Relaxed structures: WZn6

In WZn6, one Zn atom in 24 was replaced by Mg or Ag. All runs used one cell of 28 atoms, in which the atoms and the lattice relaxed.

Mg substituting for Zn in WZn6 (Fm-3m), 1 in 24, relaxed in r2SCAN:
{"group": "Cmmm", "cell": {"a": 10.775, "b": 10.929, "c": 7.583}, "sites": [["Mg", "2b", 0, 0.5, 0], ["W", "4h", 0.2484, 0.5, 0.5], ["W", "4i", 0, 0.2447, 0], ["Zn", "2a", 0, 0, 0], ["Zn", "2c", 0, 0.5, 0.5], ["Zn", "2d", 0, 0, 0.5], ["Zn", "4e", 0.25, 0.25, 0], ["Zn", "4f", 0.25, 0.25, 0.5], ["Zn", "16r", 0.1239, 0.3701, 0.2548], ["Zn", "16r", 0.1261, 0.1227, 0.2492]]}

Mg substituting for Zn in WZn6 (Fm-3m), 1 in 24, relaxed in PBEsol:
{"group": "Cmmm", "cell": {"a": 10.722, "b": 10.877, "c": 7.551}, "sites": [["Mg", "2b", 0, 0.5, 0], ["W", "4h", 0.2483, 0.5, 0.5], ["W", "4i", 0, 0.2445, 0], ["Zn", "2a", 0, 0, 0], ["Zn", "2c", 0, 0.5, 0.5], ["Zn", "2d", 0, 0, 0.5], ["Zn", "4e", 0.25, 0.25, 0], ["Zn", "4f", 0.25, 0.25, 0.5], ["Zn", "16r", 0.1238, 0.3698, 0.2551], ["Zn", "16r", 0.1262, 0.1226, 0.249]]}

Mg substituting for Zn in WZn6 (Fm-3m), 1 in 24, relaxed in HSE06:
{"group": "Cmmm", "cell": {"a": 10.885, "b": 11.027, "c": 7.664}, "sites": [["Mg", "2b", 0, 0.5, 0], ["W", "4h", 0.2486, 0.5, 0.5], ["W", "4i", 0, 0.2452, 0], ["Zn", "2a", 0, 0, 0], ["Zn", "2c", 0, 0.5, 0.5], ["Zn", "2d", 0, 0, 0.5], ["Zn", "4e", 0.25, 0.25, 0], ["Zn", "4f", 0.25, 0.25, 0.5], ["Zn", "16r", 0.1241, 0.371, 0.254], ["Zn", "16r", 0.1259, 0.1231, 0.2492]]}

Ag substituting for Zn in WZn6 (Fm-3m), 1 in 24, relaxed in r2SCAN:
{"group": "Cmmm", "cell": {"a": 10.738, "b": 10.918, "c": 7.61}, "sites": [["Ag", "2b", 0, 0.5, 0], ["W", "4h", 0.2487, 0.5, 0.5], ["W", "4i", 0, 0.2423, 0], ["Zn", "2a", 0, 0, 0], ["Zn", "2c", 0, 0.5, 0.5], ["Zn", "2d", 0, 0, 0.5], ["Zn", "4e", 0.25, 0.25, 0], ["Zn", "4f", 0.25, 0.25, 0.5], ["Zn", "16r", 0.1245, 0.3732, 0.2501], ["Zn", "16r", 0.1258, 0.1236, 0.2505]]}

Ag substituting for Zn in WZn6 (Fm-3m), 1 in 24, relaxed in PBEsol:
{"group": "Cmmm", "cell": {"a": 10.69, "b": 10.849, "c": 7.579}, "sites": [["Ag", "2b", 0, 0.5, 0], ["W", "4h", 0.2488, 0.5, 0.5], ["W", "4i", 0, 0.243, 0], ["Zn", "2a", 0, 0, 0], ["Zn", "2c", 0, 0.5, 0.5], ["Zn", "2d", 0, 0, 0.5], ["Zn", "4e", 0.25, 0.25, 0], ["Zn", "4f", 0.25, 0.25, 0.5], ["Zn", "16r", 0.1248, 0.3736, 0.2498], ["Zn", "16r", 0.1256, 0.1238, 0.2506]]}

Ag substituting for Zn in WZn6 (Fm-3m), 1 in 24, relaxed in HSE06:
{"group": "Cmmm", "cell": {"a": 10.84, "b": 11.013, "c": 7.706}, "sites": [["Ag", "2b", 0, 0.5, 0], ["W", "4h", 0.2488, 0.5, 0.5], ["W", "4i", 0, 0.2422, 0], ["Zn", "2a", 0, 0, 0], ["Zn", "2c", 0, 0.5, 0.5], ["Zn", "2d", 0, 0, 0.5], ["Zn", "4e", 0.25, 0.25, 0], ["Zn", "4f", 0.25, 0.25, 0.5], ["Zn", "16r", 0.1244, 0.3738, 0.2497], ["Zn", "16r", 0.1256, 0.1239, 0.2507]]}
